Relaxed structures: P-3m1 SrZn2As2(0001) on R-3m Sb2Te2Se(0001)

1 cell of SrZn2As2(0001) on 1 of Sb2Te2Se(0001), with [1-210] along [1-210]; the film is strained by −0.1% and −0.1% in the plane and +0.1% along its normal. The learned potential PET-MAD placed the film on the substrate, for up to three pairs of terminations. DFT then relaxed up to 6 Å on each side of the interface, with the rest of the substrate held and the rest of the film rigid, and the same atoms of each slab alone.

The interface (8 As, 6 Sb, 3 Se, 4 Sr, 6 Te and 8 Zn atoms), relaxed in r2SCAN+rVV10:
35
Lattice="4.1991 0 0 -2.0995 3.6365 0 0 0 71.68" pbc="T T F"
Te -2.095 3.635 7.373
Sb 2.103 1.214 9.096
Se 0.006 2.427 10.893
Sb 0 0 12.686
Te 2.099 1.212 14.421
Te 0 2.424 17.53
Sb 0 0 19.264
Se 2.099 1.212 21.046
Sb 0 2.424 22.827
Te 0 0 24.561
Te 2.099 1.212 27.67
Sb 0 2.424 29.405
Se 4.194 0.001 31.201
Sb 2.091 1.213 32.974
Te -0.009 2.427 34.706
Zn -0.029 2.44 37.566
As 4.17 0.015 38.049
Sr 2.07 1.228 40.09
As -0.03 2.44 42.063
Zn 4.169 0.015 42.773
Zn -0.03 2.439 44.644
As 4.169 0.015 45.365
Sr 2.07 1.227 47.337
As -0.03 2.439 49.309
Zn 4.169 0.015 50.03
Zn -0.03 2.439 51.901
As 4.169 0.015 52.622
Sr 2.07 1.227 54.594
As -0.03 2.439 56.566
Zn 4.169 0.015 57.287
Zn -0.03 2.439 59.158
As 4.169 0.015 59.879
Sr 2.067 1.229 61.85
As -0.031 2.436 63.958
Zn 4.168 0.015 64.307

The strained slab of P-3m1 SrZn2As2(0001) alone (8 As, 4 Sr and 8 Zn atoms), relaxed in r2SCAN+rVV10:
20
Lattice="4.1991 0 0 -2.0995 3.6365 0 0 0 40.32" pbc="T T F"
Zn -0.034 2.443 6.822
As 4.163 0.017 7.169
Sr 2.063 1.231 9.278
As -0.033 2.441 11.252
Zn 4.168 0.016 11.965
Zn -0.032 2.44 13.836
As 4.168 0.016 14.557
Sr 2.068 1.228 16.529
As -0.032 2.44 18.5
Zn 4.168 0.016 19.222
Zn -0.032 2.44 21.093
As 4.168 0.016 21.814
Sr 2.068 1.228 23.785
As -0.032 2.44 25.757
Zn 4.168 0.016 26.479
Zn -0.032 2.44 28.349
As 4.168 0.016 29.07
Sr 2.065 1.23 31.042
As -0.033 2.437 33.149
Zn 4.167 0.015 33.498
